Relaxed surfaces of Co6Te8C9 (P-3m1)

Miller indices refer to the conventional cell with roughly a = 7.4 Å, c = 15.7 Å. A slab's termination, or an adsorbate's site, needn't be the most stable one. Unless it was free, the lattice is the bulk crystal's, which may come from another functional.

A (0001) slab (18 C, 12 Co and 16 Te atoms), relaxed in r2SCAN with the first 16 atoms held:
46
Lattice="7.4809 0 0 3.7244 6.4884 0 0 0 26.4155" pbc="T T F"
Te 3.702 2.129 11.062
Te 7.442 2.129 11.062
Te 5.564 5.373 11.062
Te 9.304 5.373 11.063
Co 5.575 3.214 12.451
Co 9.315 3.214 12.452
Co 7.437 6.458 12.452
Co 11.178 6.459 12.452
Te 1.837 1.05 13.729
Te 5.578 1.05 13.729
Te 3.7 4.294 13.728
Te 7.44 4.294 13.729
Co 5.56 3.205 15.174
Co 9.3 3.205 15.174
Co 7.422 6.449 15.174
Co 11.162 6.449 15.174
C 1.223 0.701 7.134
C 3.717 0.701 7.138
C 6.211 0.701 7.134
C 2.469 1.422 7.138
C 4.962 1.422 7.138
C 7.456 1.422 7.132
C 2.465 2.864 7.138
C 4.959 2.864 7.138
C 7.452 2.864 7.132
C 3.71 3.585 7.138
C 6.204 3.585 7.133
C 8.697 3.585 7.133
C 3.706 5.027 7.134
C 6.2 5.027 7.132
C 8.694 5.027 7.132
C 4.952 5.748 7.132
C 7.445 5.747 7.133
C 9.939 5.748 7.132
Te 3.683 2.118 16.619
Te 7.423 2.118 16.619
Te 5.545 5.362 16.619
Te 9.286 5.362 16.619
Co 5.549 3.198 17.9
Co 9.288 3.199 17.9
Co 7.411 6.441 17.9
Co 11.151 6.442 17.899
Te 1.821 1.039 19.288
Te 5.56 1.04 19.289
Te 3.683 4.282 19.289
Te 7.423 4.283 19.292
